Relaxed surfaces of HfSiNi (F-43m)

Miller indices refer to the conventional cell with roughly a = 5.8 Å. A slab's termination, or an adsorbate's site, needn't be the most stable one. Unless it was free, the lattice is the bulk crystal's, which may come from another functional.

A (111) slab (5 Hf, 5 Ni and 5 Si atoms), relaxed in r2SCAN with the first 5 atoms held:
15
Lattice="4.0677 0 0 -2.0339 3.5228 0 0 0 29.9458" pbc="T T F"
Hf 0 2.349 12.482
Si 0 0 14.143
Ni 0 2.349 14.973
Hf 2.034 1.174 15.803
Si 0 2.349 17.464
Si 0 2.349 7.804
Ni 2.034 1.174 8.31
Hf 0 0 9.153
Si 2.034 1.174 10.835
Ni 0 0 11.657
Ni 2.034 1.174 18.295
Hf 0 0 19.126
Si 2.034 1.174 20.796
Ni 0 0 21.629
Hf 0 2.349 22.412

A (100) slab (10 Hf, 10 Ni and 10 Si atoms), relaxed in r2SCAN:
30
Lattice="5.7526 0 0 0 5.7526 0 0 0 29.3816" pbc="T T F"
Ni 1.438 4.314 7.772
Hf 5.607 0.146 8.945
Hf 3.022 2.73 8.945
Si 0.058 2.935 8.952
Si 2.818 5.694 8.952
Ni 1.438 1.438 10.399
Ni 4.314 4.314 10.398
Hf 2.877 0 11.826
Si 5.747 0.005 11.804
Hf 0 2.876 11.826
Si 2.882 2.871 11.804
Ni 1.438 4.314 13.248
Ni 4.314 1.438 13.252
Hf 0.003 0 14.691
Si 2.878 0 14.691
Hf 2.874 2.876 14.691
Si 5.751 2.876 14.691
Ni 1.438 1.438 16.133
Ni 4.314 4.314 16.129
Hf 2.877 0 17.556
Hf 0 2.877 17.556
Si 2.882 2.881 17.578
Si 5.747 5.748 17.578
Ni 4.314 1.438 18.984
Ni 1.438 4.314 18.983
Si 2.818 0.058 20.43
Si 0.058 2.818 20.43
Hf 3.022 3.022 20.437
Hf 5.607 5.607 20.437
Ni 1.438 1.438 21.61

A (110) slab (8 Hf, 8 Ni and 8 Si atoms), relaxed in r2SCAN:
24
Lattice="4.0677 0 0 0 5.7526 0 0 0 29.237" pbc="T T F"
Hf 0 5.644 7.465
Ni 2.034 1.408 7.608
Si 0 2.689 7.615
Si 2.034 0.025 9.489
Ni 0 4.377 9.525
Hf 2.034 2.918 9.556
Hf 0 0.037 11.556
Ni 2.034 1.463 11.573
Si 0 2.909 11.585
Si 2.034 0.033 13.598
Hf 2.034 2.91 13.606
Ni 0 4.351 13.598
Hf 0 0.034 15.631
Ni 2.034 1.475 15.639
Si 0 2.909 15.639
Si 2.034 0.033 17.652
Hf 2.034 2.914 17.682
Ni 0 4.339 17.664
Hf 0 0.041 19.681
Ni 2.034 1.501 19.712
Si 0 2.901 19.748
Ni 0 4.284 21.629
Si 2.034 5.565 21.622
Hf 2.034 2.767 21.772

A (331) slab (10 Hf, 10 Ni and 10 Si atoms), relaxed in r2SCAN with the first 12 atoms held:
30
Lattice="4.0677 0 0 2.0339 8.8654 0 0 0 27.5376" pbc="T T F"
Si 4.068 3.733 11.459
Ni 2.034 2.333 11.789
Hf 4.068 0.933 12.119
Si 2.034 6.999 12.779
Ni 4.068 5.599 13.109
Hf 2.034 4.199 13.439
Si 2.034 1.4 14.099
Ni 0 0 14.429
Hf 4.068 7.466 14.759
Si 4.068 4.666 15.418
Ni 2.034 3.266 15.748
Hf 4.068 1.866 16.078
Si 4.068 2.483 7.806
Ni 2.034 1.325 7.987
Hf 2.034 8.653 8.179
Si 2.034 5.965 8.913
Ni 4.068 4.665 9.083
Hf 2.034 3.28 9.471
Si 2.034 0.426 10.129
Ni 2.034 7.934 10.484
Hf 4.068 6.517 10.79
Si 2.034 7.957 16.776
Ni 4.068 6.584 17.08
Hf 2.034 5.15 17.355
Si 2.034 2.287 18.078
Ni 4.068 0.91 18.401
Hf 4.068 8.329 18.813
Si 4.068 5.418 19.293
Ni 2.034 4.136 19.58
Hf 4.068 2.755 19.991
